Relaxed structures from a DFT study of N,N'-diisopropylacetamidine adsorbed on bare Cu(111)

They can include metastable forms and reference structures, such as a clean host or a free molecule. Learned potentials proposed many of the starting structures, and made any amorphous part.

A slab (C8Cu108H18N2), relaxed in r2SCAN+rVV10 with the first 54 atoms held:
136
Lattice="13.0813 0 0 -6.5407 11.3288 0 0 0 30" pbc="T T F"
Cu 2.907 0 5
Cu 7.267 0 5
Cu 11.628 0 5
Cu 0.727 1.259 5
Cu 5.087 1.259 5
Cu 9.448 1.259 5
Cu -1.454 2.518 5
Cu 2.907 2.518 5
Cu 7.267 2.518 5
Cu 0.727 3.776 5
Cu 5.087 3.776 5
Cu 9.448 3.776 5
Cu -1.454 5.035 5
Cu 2.907 5.035 5
Cu 7.267 5.035 5
Cu -3.634 6.294 5
Cu 0.727 6.294 5
Cu 5.087 6.294 5
Cu -1.454 7.553 5
Cu 2.907 7.553 5
Cu 7.267 7.553 5
Cu -3.634 8.811 5
Cu 0.727 8.811 5
Cu 5.087 8.811 5
Cu -5.814 10.07 5
Cu -1.454 10.07 5
Cu 2.907 10.07 5
Cu 1.454 0 7.056
Cu 5.814 0 7.056
Cu 10.174 0 7.056
Cu -0.727 1.259 7.056
Cu 3.634 1.259 7.056
Cu 7.994 1.259 7.056
Cu 1.454 2.518 7.056
Cu 5.814 2.518 7.056
Cu 10.174 2.518 7.056
Cu -0.727 3.776 7.056
Cu 3.634 3.776 7.056
Cu 7.994 3.776 7.056
Cu -2.907 5.035 7.056
Cu 1.454 5.035 7.056
Cu 5.814 5.035 7.056
Cu -0.727 6.294 7.056
Cu 3.634 6.294 7.056
Cu 7.994 6.294 7.056
Cu -2.907 7.553 7.056
Cu 1.454 7.553 7.056
Cu 5.814 7.553 7.056
Cu -5.087 8.811 7.056
Cu -0.727 8.811 7.056
Cu 3.634 8.811 7.056
Cu -2.907 10.07 7.056
Cu 1.454 10.07 7.056
Cu 5.814 10.07 7.056
Cu 2.174 1.249 9.097
Cu 6.532 1.242 9.1
Cu 10.886 1.244 9.088
Cu -0.007 2.505 9.089
Cu 4.355 2.504 9.1
Cu 8.711 2.499 9.086
Cu -2.178 3.787 9.131
Cu 2.178 3.768 9.089
Cu 6.534 3.756 9.091
Cu -0.033 5.029 9.137
Cu 4.358 5.02 9.1
Cu 8.721 5.033 9.12
Cu 2.177 6.279 9.094
Cu 6.531 6.278 9.091
Cu -0.002 7.541 9.089
Cu 4.355 7.538 9.101
Cu 8.725 7.52 9.124
Cu -2.186 8.799 9.087
Cu 2.176 8.796 9.1
Cu 6.534 8.801 9.091
Cu -4.374 10.064 9.085
Cu -0.006 10.056 9.099
Cu 4.352 10.055 9.098
Cu -2.19 11.317 9.098
Cu 2.17 11.311 9.098
Cu 6.528 11.319 9.095
Cu -2.194 6.269 9.16
Cu 0.719 1.232 11.132
Cu 5.077 1.24 11.142
Cu 9.432 1.226 11.138
Cu 2.903 2.496 11.14
Cu 7.25 2.492 11.144
Cu 11.617 2.47 11.1
Cu 0.745 3.742 11.101
Cu 9.414 3.712 11.101
Cu 5.073 3.753 11.144
Cu 2.902 5.017 11.138
Cu 7.227 5.004 11.116
Cu 0.744 6.299 11.124
Cu 5.073 6.272 11.146
Cu 2.905 7.537 11.145
Cu 7.225 7.539 11.111
Cu -1.432 7.577 11.105
Cu -3.645 8.828 11.089
Cu 0.73 8.806 11.144
Cu 5.073 8.796 11.143
Cu -1.46 10.068 11.138
Cu 2.898 10.051 11.142
Cu 7.252 10.054 11.134
Cu -3.646 11.319 11.141
Cu 0.717 11.31 11.145
Cu 5.075 11.304 11.136
Cu 9.424 6.266 11.246
Cu -1.458 5.033 11.312
H -3.753 8.219 13.118
H 0.167 3.999 13.151
N -1.632 4.927 13.376
N 9.472 6.154 13.393
H 8.529 5.793 13.543
H 11.475 2.268 13.765
H -1.44 7.752 13.854
C -0.532 4.141 13.992
C -2.687 5.243 14.021
C -3.591 7.562 13.99
H 7.377 7.51 14.446
H 0.005 2.124 14.452
C -0.899 2.736 14.458
H 0.536 5.926 14.565
C -2.244 7.925 14.575
H -2.247 8.99 14.812
C 8.317 7.8 14.923
C 0.226 4.979 15.012
H -4.83 8.869 15.139
H 9.274 3.869 15.161
H 1.124 4.44 15.318
C 9.95 4.713 15.348
H -1.322 2.7 15.462
H -2.021 7.371 15.491
H -0.365 5.193 15.905
H 9.388 5.465 15.897
H 8.413 7.274 15.875
H -2.314 4.353 15.963

A slab (C8Cu108H18N2), relaxed in r2SCAN+rVV10 with the first 54 atoms held:
136
Lattice="13.0813 0 0 -6.5407 11.3288 0 0 0 30" pbc="T T F"
Cu 2.907 0 5
Cu 7.267 0 5
Cu 11.628 0 5
Cu 0.727 1.259 5
Cu 5.087 1.259 5
Cu 9.448 1.259 5
Cu -1.454 2.518 5
Cu 2.907 2.518 5
Cu 7.267 2.518 5
Cu 0.727 3.776 5
Cu 5.087 3.776 5
Cu 9.448 3.776 5
Cu -1.454 5.035 5
Cu 2.907 5.035 5
Cu 7.267 5.035 5
Cu -3.634 6.294 5
Cu 0.727 6.294 5
Cu 5.087 6.294 5
Cu -1.454 7.553 5
Cu 2.907 7.553 5
Cu 7.267 7.553 5
Cu -3.634 8.811 5
Cu 0.727 8.811 5
Cu 5.087 8.811 5
Cu -5.814 10.07 5
Cu -1.454 10.07 5
Cu 2.907 10.07 5
Cu 1.454 0 7.056
Cu 5.814 0 7.056
Cu 10.174 0 7.056
Cu -0.727 1.259 7.056
Cu 3.634 1.259 7.056
Cu 7.994 1.259 7.056
Cu 1.454 2.518 7.056
Cu 5.814 2.518 7.056
Cu 10.174 2.518 7.056
Cu -0.727 3.776 7.056
Cu 3.634 3.776 7.056
Cu 7.994 3.776 7.056
Cu -2.907 5.035 7.056
Cu 1.454 5.035 7.056
Cu 5.814 5.035 7.056
Cu -0.727 6.294 7.056
Cu 3.634 6.294 7.056
Cu 7.994 6.294 7.056
Cu -2.907 7.553 7.056
Cu 1.454 7.553 7.056
Cu 5.814 7.553 7.056
Cu -5.087 8.811 7.056
Cu -0.727 8.811 7.056
Cu 3.634 8.811 7.056
Cu -2.907 10.07 7.056
Cu 1.454 10.07 7.056
Cu 5.814 10.07 7.056
Cu 2.172 1.243 9.089
Cu 6.531 1.242 9.095
Cu 10.892 1.243 9.087
Cu 0 2.517 9.117
Cu 4.357 2.506 9.088
Cu 8.717 2.5 9.091
Cu -2.171 3.784 9.142
Cu 2.155 3.764 9.114
Cu 6.538 3.76 9.092
Cu 4.364 5.021 9.083
Cu 8.715 5.023 9.089
Cu -2.166 6.257 9.149
Cu 2.17 6.283 9.085
Cu 6.534 6.286 9.092
Cu -0.011 7.546 9.088
Cu 4.354 7.54 9.097
Cu 8.717 7.543 9.091
Cu -2.191 8.798 9.096
Cu 2.171 8.801 9.097
Cu 6.531 8.802 9.098
Cu -4.372 10.061 9.098
Cu -0.011 10.058 9.098
Cu 4.35 10.056 9.1
Cu -2.19 11.316 9.101
Cu 2.17 11.311 9.096
Cu 6.526 11.313 9.09
Cu -0.022 5.009 9.169
Cu 0.721 1.209 11.114
Cu 5.081 1.236 11.143
Cu 9.429 1.228 11.131
Cu 2.923 2.475 11.105
Cu 7.248 2.491 11.126
Cu 11.598 2.459 11.107
Cu 5.081 3.755 11.133
Cu 9.414 3.75 11.104
Cu 2.932 5.037 11.08
Cu 7.242 5.019 11.118
Cu 0.724 6.323 11.101
Cu 5.085 6.282 11.138
Cu 9.419 6.287 11.11
Cu 2.905 7.548 11.133
Cu 7.252 7.54 11.133
Cu -1.459 7.558 11.13
Cu -3.647 8.802 11.13
Cu 0.718 8.81 11.141
Cu 5.075 8.794 11.142
Cu 7.254 10.047 11.143
Cu -1.466 10.057 11.143
Cu 2.895 10.053 11.144
Cu -3.645 11.307 11.146
Cu 0.715 11.31 11.14
Cu 5.075 11.301 11.145
Cu 0.726 3.755 11.22
Cu -1.478 5.022 11.417
H 2.483 4.886 13.14
H 8.872 4.251 13.249
H 1.144 2.781 13.448
N 0.763 3.723 13.354
H -3.297 6.586 13.368
N -1.391 4.585 13.553
H 0.606 6.44 13.668
C -0.508 3.766 13.997
C 1.798 4.656 13.975
H 9.597 2.931 14.171
C 9.344 3.992 14.206
C -2.879 6.352 14.356
C -2.527 4.877 14.46
C 1.199 5.959 14.451
H -2.004 6.986 14.503
H 3.041 3.015 14.642
H 2.012 6.637 14.715
H -0.145 1.906 14.951
C 2.612 3.94 15.037
H 8.595 4.152 14.985
H -3.634 6.607 15.102
C -0.664 2.842 15.168
H 3.441 4.58 15.343
H 0.563 5.824 15.331
H 11.379 2.619 15.393
H -2.181 4.702 15.485
H 2.022 3.705 15.926
H -0.196 3.269 16.061

A slab (C8Cu108H18N2), relaxed in r2SCAN+rVV10 with the first 54 atoms held:
136
Lattice="13.0813 0 0 -6.5407 11.3288 0 0 0 30" pbc="T T F"
Cu 2.907 0 5
Cu 7.267 0 5
Cu 11.628 0 5
Cu 0.727 1.259 5
Cu 5.087 1.259 5
Cu 9.448 1.259 5
Cu -1.454 2.518 5
Cu 2.907 2.518 5
Cu 7.267 2.518 5
Cu 0.727 3.776 5
Cu 5.087 3.776 5
Cu 9.448 3.776 5
Cu -1.454 5.035 5
Cu 2.907 5.035 5
Cu 7.267 5.035 5
Cu -3.634 6.294 5
Cu 0.727 6.294 5
Cu 5.087 6.294 5
Cu -1.454 7.553 5
Cu 2.907 7.553 5
Cu 7.267 7.553 5
Cu -3.634 8.811 5
Cu 0.727 8.811 5
Cu 5.087 8.811 5
Cu -5.814 10.07 5
Cu -1.454 10.07 5
Cu 2.907 10.07 5
Cu 1.454 0 7.056
Cu 5.814 0 7.056
Cu 10.174 0 7.056
Cu -0.727 1.259 7.056
Cu 3.634 1.259 7.056
Cu 7.994 1.259 7.056
Cu 1.454 2.518 7.056
Cu 5.814 2.518 7.056
Cu 10.174 2.518 7.056
Cu -0.727 3.776 7.056
Cu 3.634 3.776 7.056
Cu 7.994 3.776 7.056
Cu -2.907 5.035 7.056
Cu 1.454 5.035 7.056
Cu 5.814 5.035 7.056
Cu -0.727 6.294 7.056
Cu 3.634 6.294 7.056
Cu 7.994 6.294 7.056
Cu -2.907 7.553 7.056
Cu 1.454 7.553 7.056
Cu 5.814 7.553 7.056
Cu -5.087 8.811 7.056
Cu -0.727 8.811 7.056
Cu 3.634 8.811 7.056
Cu -2.907 10.07 7.056
Cu 1.454 10.07 7.056
Cu 5.814 10.07 7.056
Cu 2.171 1.247 9.09
Cu 6.535 1.244 9.092
Cu 10.894 1.248 9.098
Cu -0.01 2.51 9.096
Cu 4.349 2.508 9.092
Cu 8.712 2.502 9.095
Cu 2.171 3.765 9.098
Cu 6.529 3.757 9.092
Cu 10.893 3.764 9.097
Cu -0.004 5.024 9.098
Cu 4.351 5.021 9.097
Cu 8.711 5.024 9.093
Cu -2.185 6.28 9.095
Cu 2.173 6.282 9.101
Cu 6.533 6.277 9.09
Cu -0.009 7.543 9.097
Cu 4.352 7.538 9.098
Cu -4.358 7.561 9.149
Cu -2.215 8.795 9.147
Cu 2.177 8.798 9.099
Cu 6.531 8.799 9.09
Cu -4.353 10.039 9.142
Cu -0.006 10.053 9.091
Cu 4.352 10.06 9.096
Cu -2.186 11.315 9.093
Cu 2.177 11.315 9.095
Cu 6.535 11.321 9.089
Cu 2.902 0.017 11.116
Cu 0.714 1.249 11.127
Cu 9.438 1.239 11.14
Cu 5.083 1.259 11.113
Cu 2.896 2.509 11.14
Cu 7.26 2.499 11.135
Cu 11.618 2.497 11.14
Cu 9.437 3.744 11.13
Cu 0.718 3.756 11.142
Cu 5.074 3.759 11.14
Cu -1.455 5.005 11.131
Cu 2.894 5.016 11.14
Cu 7.249 5.003 11.119
Cu 0.72 6.273 11.141
Cu 5.064 6.268 11.137
Cu 9.448 6.253 11.112
Cu -1.452 7.523 11.134
Cu 2.896 7.533 11.142
Cu 7.223 7.524 11.106
Cu 0.724 8.791 11.134
Cu 5.063 8.795 11.133
Cu -1.446 10.058 11.11
Cu 2.895 10.052 11.142
Cu 7.235 10.062 11.102
Cu 0.728 11.313 11.123
Cu 5.071 11.314 11.136
Cu -3.64 8.801 11.436
H 7.362 7.58 13.181
H -1.479 10.109 13.176
H -3.417 6.411 13.27
N -4.077 8.862 13.58
H 5.37 1.218 13.684
H 6.691 10.275 13.898
C 8.111 7.763 13.986
C -4.246 10.085 14.015
H 1.025 0.464 14.066
C 8.971 6.511 14.117
N -3.177 10.905 14.117
H 3.171 0.563 14.205
H 8.352 5.612 14.162
C -1.77 10.518 14.167
H 6.651 0.217 14.361
C 5.586 0.441 14.426
C -5.544 10.749 14.392
H -3.497 6.566 15.021
H -2.044 8.527 14.98
H 6.482 8.605 15.21
H -0.427 9.207 15.194
C -1.494 9.438 15.202
C 7.338 7.94 15.293
H 5.372 0.84 15.422
H -5.7 10.739 15.473
H 6.963 6.965 15.607
H 8.002 8.311 16.08
H -1.765 9.79 16.201

A slab (C8Cu108H18N2), relaxed in r2SCAN+rVV10 with the first 54 atoms held:
136
Lattice="13.0813 0 0 -6.5407 11.3288 0 0 0 30" pbc="T T F"
Cu 2.907 0 5
Cu 7.267 0 5
Cu 11.628 0 5
Cu 0.727 1.259 5
Cu 5.087 1.259 5
Cu 9.448 1.259 5
Cu -1.454 2.518 5
Cu 2.907 2.518 5
Cu 7.267 2.518 5
Cu 0.727 3.776 5
Cu 5.087 3.776 5
Cu 9.448 3.776 5
Cu -1.454 5.035 5
Cu 2.907 5.035 5
Cu 7.267 5.035 5
Cu -3.634 6.294 5
Cu 0.727 6.294 5
Cu 5.087 6.294 5
Cu -1.454 7.553 5
Cu 2.907 7.553 5
Cu 7.267 7.553 5
Cu -3.634 8.811 5
Cu 0.727 8.811 5
Cu 5.087 8.811 5
Cu -5.814 10.07 5
Cu -1.454 10.07 5
Cu 2.907 10.07 5
Cu 1.454 0 7.056
Cu 5.814 0 7.056
Cu 10.174 0 7.056
Cu -0.727 1.259 7.056
Cu 3.634 1.259 7.056
Cu 7.994 1.259 7.056
Cu 1.454 2.518 7.056
Cu 5.814 2.518 7.056
Cu 10.174 2.518 7.056
Cu -0.727 3.776 7.056
Cu 3.634 3.776 7.056
Cu 7.994 3.776 7.056
Cu -2.907 5.035 7.056
Cu 1.454 5.035 7.056
Cu 5.814 5.035 7.056
Cu -0.727 6.294 7.056
Cu 3.634 6.294 7.056
Cu 7.994 6.294 7.056
Cu -2.907 7.553 7.056
Cu 1.454 7.553 7.056
Cu 5.814 7.553 7.056
Cu -5.087 8.811 7.056
Cu -0.727 8.811 7.056
Cu 3.634 8.811 7.056
Cu -2.907 10.07 7.056
Cu 1.454 10.07 7.056
Cu 5.814 10.07 7.056
Cu 2.175 1.25 9.092
Cu 6.534 1.243 9.095
Cu 10.908 1.266 9.142
Cu -0.034 2.508 9.15
Cu 4.359 2.505 9.096
Cu 8.711 2.505 9.091
Cu 10.902 3.743 9.15
Cu 2.171 3.762 9.097
Cu 6.531 3.765 9.095
Cu -0.005 5.024 9.095
Cu 4.352 5.021 9.1
Cu 8.713 5.022 9.09
Cu -2.188 6.279 9.091
Cu 2.175 6.28 9.098
Cu 6.531 6.281 9.097
Cu -0.005 7.539 9.096
Cu 4.351 7.537 9.098
Cu 8.709 7.546 9.091
Cu -2.188 8.8 9.096
Cu 2.171 8.793 9.097
Cu 6.528 8.796 9.094
Cu -4.366 10.06 9.093
Cu -0.006 10.054 9.098
Cu 4.349 10.056 9.091
Cu -2.183 11.316 9.096
Cu 2.175 11.311 9.089
Cu 6.534 11.317 9.095
Cu 0.738 1.23 11.108
Cu 5.079 1.238 11.139
Cu 9.414 1.231 11.101
Cu 2.909 2.503 11.126
Cu 7.244 2.498 11.13
Cu 0.728 3.774 11.135
Cu 5.078 3.757 11.144
Cu 9.403 3.767 11.121
Cu -1.452 5.034 11.115
Cu 2.901 5.019 11.142
Cu 7.245 5.019 11.137
Cu 0.723 6.284 11.139
Cu 5.074 6.273 11.141
Cu 9.426 6.284 11.106
Cu -1.461 7.544 11.126
Cu 2.896 7.533 11.142
Cu 7.252 7.532 11.137
Cu -3.642 8.793 11.133
Cu 0.718 8.792 11.143
Cu 5.074 8.78 11.137
Cu -1.46 10.05 11.141
Cu 2.891 10.045 11.132
Cu 7.266 10.033 11.121
Cu -3.631 11.302 11.127
Cu 0.711 11.305 11.135
Cu 5.078 11.278 11.11
Cu 11.615 2.503 11.432
H 11.774 0.111 13.236
H 0.784 1.637 13.206
H -1.663 5.03 13.201
N 11.393 2.168 13.597
H 9.338 6.378 13.613
H 9.14 0.668 13.922
C 11.983 0.883 14.011
H 8.124 2.102 14.034
C 10.208 2.538 14.008
H 0.935 0.127 14.132
C 0.411 1.083 14.08
N 9.92 3.857 14.082
H 8.947 4.105 14.182
C -2.2 4.955 14.169
H -2.308 7.097 14.341
C 9.055 1.648 14.387
C -2.978 6.238 14.386
H 0.674 1.681 14.958
H -0.574 3.841 15.07
C -1.159 4.738 15.257
H -0.481 5.594 15.273
H 4.006 11.185 15.334
C 11.527 0.324 15.36
H -3.47 6.23 15.364
H 8.982 1.533 15.471
H 5.7 10.893 15.68
H 11.522 1.116 16.114
H -1.64 4.658 16.235

The free adsorbate (C8H18N2), relaxed in r2SCAN+rVV10:
28
C8H18N2
C -0.756 -1.499 1.262
C -0.361 -0.365 0.339
N 0.65 -0.271 -0.438
C 1.682 -1.29 -0.559
C 1.189 -2.703 -0.885
C 2.645 -1.278 0.629
N -1.26 0.671 0.367
C -1.18 1.817 -0.524
C -0.171 2.842 -0.015
C -2.568 2.418 -0.677
H -1.328 -2.248 0.71
H 0.113 -1.991 1.688
H -1.377 -1.135 2.081
H 2.27 -0.974 -1.428
H 0.436 -2.669 -1.675
H 2.023 -3.312 -1.241
H 0.759 -3.212 -0.022
H 3.502 -1.927 0.433
H 3.012 -0.265 0.804
H 2.167 -1.625 1.547
H -2.1 0.55 0.904
H -0.827 1.442 -1.49
H -0.065 3.662 -0.728
H -0.498 3.256 0.942
H 0.801 2.369 0.117
H -2.537 3.281 -1.343
H -3.272 1.693 -1.088
H -2.948 2.762 0.29

A slab (C8Cu108H18N2), relaxed in rev-vdW-DF2 with the first 54 atoms held:
136
Lattice="13.2553 0 0 -6.6277 11.4794 0 0 0 30.399" pbc="T T F"
Cu 2.946 0 5.066
Cu 7.364 0 5.066
Cu 11.783 0 5.066
Cu 0.737 1.276 5.066
Cu 5.155 1.276 5.066
Cu 9.574 1.276 5.066
Cu -1.473 2.551 5.066
Cu 2.946 2.551 5.066
Cu 7.364 2.551 5.066
Cu 0.737 3.826 5.066
Cu 5.155 3.826 5.066
Cu 9.574 3.826 5.066
Cu -1.473 5.102 5.066
Cu 2.946 5.102 5.066
Cu 7.364 5.102 5.066
Cu -3.682 6.378 5.066
Cu 0.737 6.378 5.066
Cu 5.155 6.378 5.066
Cu -1.473 7.654 5.066
Cu 2.946 7.654 5.066
Cu 7.364 7.654 5.066
Cu -3.682 8.928 5.066
Cu 0.737 8.928 5.066
Cu 5.155 8.928 5.066
Cu -5.891 10.204 5.066
Cu -1.473 10.204 5.066
Cu 2.946 10.204 5.066
Cu 1.473 0 7.15
Cu 5.891 0 7.15
Cu 10.309 0 7.15
Cu -0.737 1.276 7.15
Cu 3.682 1.276 7.15
Cu 8.1 1.276 7.15
Cu 1.473 2.551 7.15
Cu 5.891 2.551 7.15
Cu 10.309 2.551 7.15
Cu -0.737 3.826 7.15
Cu 3.682 3.826 7.15
Cu 8.1 3.826 7.15
Cu -2.946 5.102 7.15
Cu 1.473 5.102 7.15
Cu 5.891 5.102 7.15
Cu -0.737 6.378 7.15
Cu 3.682 6.378 7.15
Cu 8.1 6.378 7.15
Cu -2.946 7.654 7.15
Cu 1.473 7.654 7.15
Cu 5.891 7.654 7.15
Cu -5.155 8.928 7.15
Cu -0.737 8.928 7.15
Cu 3.682 8.928 7.15
Cu -2.946 10.204 7.15
Cu 1.473 10.204 7.15
Cu 5.891 10.204 7.15
Cu 2.2 1.262 9.215
Cu 6.616 1.254 9.22
Cu 11.027 1.255 9.203
Cu -0.009 2.535 9.206
Cu 4.41 2.534 9.219
Cu 8.824 2.528 9.204
Cu 2.203 3.814 9.208
Cu 6.619 3.803 9.212
Cu 4.412 5.083 9.22
Cu 8.834 5.097 9.241
Cu 2.202 6.357 9.214
Cu 6.616 6.357 9.21
Cu -0.002 7.635 9.207
Cu 4.41 7.633 9.22
Cu 8.838 7.615 9.241
Cu -2.217 8.911 9.203
Cu 2.202 8.908 9.219
Cu 6.619 8.913 9.21
Cu -4.435 10.195 9.203
Cu -0.008 10.185 9.217
Cu 4.408 10.183 9.217
Cu -2.221 11.463 9.217
Cu 2.196 11.456 9.217
Cu 6.613 11.465 9.214
Cu -2.211 3.834 9.251
Cu -0.04 5.091 9.262
Cu -2.227 6.344 9.283
Cu 11.767 2.495 11.236
Cu 9.534 3.756 11.248
Cu -1.452 7.668 11.245
Cu -3.698 8.941 11.23
Cu 0.725 1.242 11.28
Cu 5.14 1.25 11.291
Cu 9.553 1.235 11.285
Cu 2.936 2.523 11.29
Cu 7.342 2.518 11.294
Cu 0.748 3.785 11.251
Cu 5.136 3.796 11.294
Cu 2.935 5.076 11.29
Cu 7.322 5.064 11.27
Cu 5.137 6.348 11.296
Cu 0.744 6.369 11.279
Cu 2.938 7.627 11.294
Cu 7.321 7.633 11.262
Cu 0.736 8.913 11.292
Cu 5.137 8.904 11.292
Cu -1.483 10.194 11.284
Cu 2.932 10.176 11.291
Cu 7.345 10.181 11.284
Cu 5.139 11.445 11.283
Cu -3.699 11.463 11.29
Cu 0.722 11.453 11.294
Cu 9.548 6.347 11.397
Cu -1.486 5.089 11.491
H -3.652 8.355 13.298
H 0.066 3.968 13.389
N -1.727 4.932 13.579
N 9.616 6.277 13.581
H 8.636 5.996 13.731
H 11.428 2.254 13.859
H -1.336 7.726 13.959
C -0.677 4.081 14.206
C -2.794 5.284 14.201
C -3.502 7.683 14.171
H -0.212 2.007 14.542
C -1.099 2.657 14.582
H 7.65 7.783 14.711
C -2.109 7.955 14.71
H -2.03 9.026 14.946
H 0.409 5.806 14.961
C 8.635 7.995 15.156
H 8.995 4.2 15.282
C 0.044 4.834 15.324
H -4.596 9.069 15.397
C 9.931 4.748 15.499
H 11.729 2.573 15.591
H 0.914 4.244 15.649
H -1.892 7.385 15.627
H 10.615 4.068 16.005
H 8.726 7.438 16.101
H -0.6 5.004 16.199
H 9.668 5.569 16.18

A slab (C8Cu108H18N2), relaxed in vdW-DF2 with the first 54 atoms held:
136
Lattice="13.7917 0 0 -6.8958 11.9439 0 0 0 31.629" pbc="T T F"
Cu 3.065 0 5.271
Cu 7.662 0 5.271
Cu 12.259 0 5.271
Cu 0.766 1.327 5.271
Cu 5.363 1.327 5.271
Cu 9.961 1.327 5.271
Cu -1.533 2.655 5.271
Cu 3.065 2.655 5.271
Cu 7.662 2.655 5.271
Cu 0.767 3.981 5.271
Cu 5.363 3.981 5.271
Cu 9.961 3.981 5.271
Cu -1.533 5.308 5.271
Cu 3.065 5.308 5.271
Cu 7.662 5.308 5.271
Cu -3.831 6.636 5.271
Cu 0.766 6.636 5.271
Cu 5.363 6.636 5.271
Cu -1.533 7.963 5.271
Cu 3.065 7.963 5.271
Cu 7.662 7.963 5.271
Cu -3.831 9.289 5.271
Cu 0.767 9.289 5.271
Cu 5.363 9.289 5.271
Cu -6.13 10.617 5.271
Cu -1.533 10.617 5.271
Cu 3.065 10.617 5.271
Cu 1.533 0 7.439
Cu 6.13 0 7.439
Cu 10.726 0 7.439
Cu -0.766 1.327 7.439
Cu 3.831 1.327 7.439
Cu 8.428 1.327 7.439
Cu 1.533 2.655 7.439
Cu 6.13 2.655 7.439
Cu 10.726 2.655 7.439
Cu -0.766 3.981 7.439
Cu 3.831 3.981 7.439
Cu 8.428 3.981 7.439
Cu -3.065 5.308 7.439
Cu 1.533 5.308 7.439
Cu 6.13 5.308 7.439
Cu -0.767 6.636 7.439
Cu 3.831 6.636 7.439
Cu 8.428 6.636 7.439
Cu -3.065 7.963 7.439
Cu 1.533 7.963 7.439
Cu 6.13 7.963 7.439
Cu -5.363 9.289 7.439
Cu -0.767 9.289 7.439
Cu 3.831 9.289 7.439
Cu -3.065 10.617 7.439
Cu 1.533 10.617 7.439
Cu 6.13 10.617 7.439
Cu 2.284 1.304 9.586
Cu 6.878 1.296 9.591
Cu 11.469 1.295 9.571
Cu -0.013 2.629 9.574
Cu 4.582 2.627 9.59
Cu 9.173 2.617 9.567
Cu 6.881 3.947 9.58
Cu 2.286 3.959 9.578
Cu 11.487 3.981 9.621
Cu -0.046 5.287 9.633
Cu 4.585 5.28 9.59
Cu 9.186 5.295 9.613
Cu 2.286 6.604 9.583
Cu 6.878 6.606 9.579
Cu -0.007 7.933 9.572
Cu 4.584 7.933 9.59
Cu 9.192 7.913 9.616
Cu -2.315 9.264 9.569
Cu 2.287 9.259 9.588
Cu 6.883 9.264 9.58
Cu -4.62 10.597 9.573
Cu -0.015 10.588 9.587
Cu 4.582 10.585 9.587
Cu -2.317 11.919 9.586
Cu 2.279 11.909 9.588
Cu 6.877 11.918 9.585
Cu -2.324 6.587 9.661
Cu 0.745 1.28 11.744
Cu 9.932 1.27 11.745
Cu 12.236 2.583 11.688
Cu 0.767 3.926 11.715
Cu 9.91 3.887 11.69
Cu 7.609 5.255 11.728
Cu 0.767 6.61 11.739
Cu 7.612 7.928 11.724
Cu -1.516 7.97 11.689
Cu -3.857 9.287 11.694
Cu 0.76 9.26 11.749
Cu -1.554 10.594 11.744
Cu 7.636 10.578 11.748
Cu 5.34 11.895 11.744
Cu 5.339 1.288 11.753
Cu 3.045 2.612 11.751
Cu 7.63 2.606 11.756
Cu 5.334 3.936 11.755
Cu 3.045 5.267 11.752
Cu 5.338 6.591 11.757
Cu 3.05 7.921 11.754
Cu 5.338 9.25 11.752
Cu 3.044 10.574 11.752
Cu -3.858 11.912 11.752
Cu 0.743 11.903 11.756
Cu 9.933 6.59 11.859
Cu -1.54 5.283 11.962
H -0.081 4.111 14.123
H -3.931 8.53 14.109
N 10.005 6.443 14.223
N -1.858 5.123 14.29
H 9.014 6.221 14.327
H -1.476 7.95 14.358
H 11.871 2.353 14.511
C -3.014 5.355 14.799
C -0.833 4.217 14.912
C -3.596 7.829 14.881
C -2.133 8.138 15.209
H -0.379 2.154 15.337
C -1.273 2.781 15.28
H -2.052 9.196 15.469
H 9.86 3.562 15.579
H 0.255 5.911 15.754
C 10.084 4.576 15.917
H 8.237 7.78 15.856
C -0.137 4.946 16.081
H -1.774 7.55 16.058
C -4.513 8.003 16.106
H 12.009 2.723 16.242
H 9.15 5.053 16.206
H 0.699 4.34 16.438
H -4.471 9.041 16.445
H 10.717 4.501 16.802
H -0.818 5.112 16.92
H -4.207 7.364 16.939

The free adsorbate (C8H18N2), relaxed in rev-vdW-DF2:
28
C8H18N2
C 0.773 -1.013 -2.003
C 0.14 -0.509 -0.721
N 0.637 0.361 0.086
C 1.963 0.91 -0.147
C 2.981 0.172 0.729
C 1.939 2.403 0.185
N -1.072 -1.094 -0.422
C -1.903 -0.652 0.694
C -2.896 -1.757 1.039
C -2.601 0.677 0.392
H 0.96 -0.182 -2.698
H 1.739 -1.494 -1.798
H 0.132 -1.747 -2.51
H 2.283 0.805 -1.204
H 3.017 -0.898 0.477
H 3.99 0.592 0.603
H 2.693 0.26 1.788
H 2.93 2.857 0.038
H 1.215 2.931 -0.453
H 1.635 2.548 1.232
H -1.541 -1.592 -1.172
H -1.212 -0.495 1.536
H -3.522 -1.46 1.892
H -3.571 -1.957 0.189
H -2.377 -2.691 1.295
H -3.166 1.027 1.269
H -1.859 1.442 0.131
H -3.307 0.56 -0.446

The free adsorbate (C8H18N2), relaxed in vdW-DF2:
28
C8H18N2
C 0.775 -1.024 -2.025
C 0.147 -0.511 -0.726
N 0.653 0.355 0.081
C 1.992 0.917 -0.148
C 3.019 0.174 0.736
C 1.956 2.421 0.188
N -1.072 -1.106 -0.418
C -1.923 -0.655 0.705
C -2.921 -1.773 1.05
C -2.634 0.68 0.392
H 0.974 -0.199 -2.711
H 1.725 -1.522 -1.823
H 0.124 -1.738 -2.528
H 2.312 0.817 -1.196
H 3.061 -0.887 0.478
H 4.019 0.599 0.613
H 2.732 0.255 1.787
H 2.939 2.877 0.043
H 1.237 2.94 -0.45
H 1.651 2.565 1.227
H -1.554 -1.565 -1.179
H -1.247 -0.496 1.546
H -3.551 -1.474 1.89
H -3.581 -1.983 0.201
H -2.4 -2.694 1.317
H -3.204 1.022 1.259
H -1.903 1.447 0.136
H -3.328 0.558 -0.446
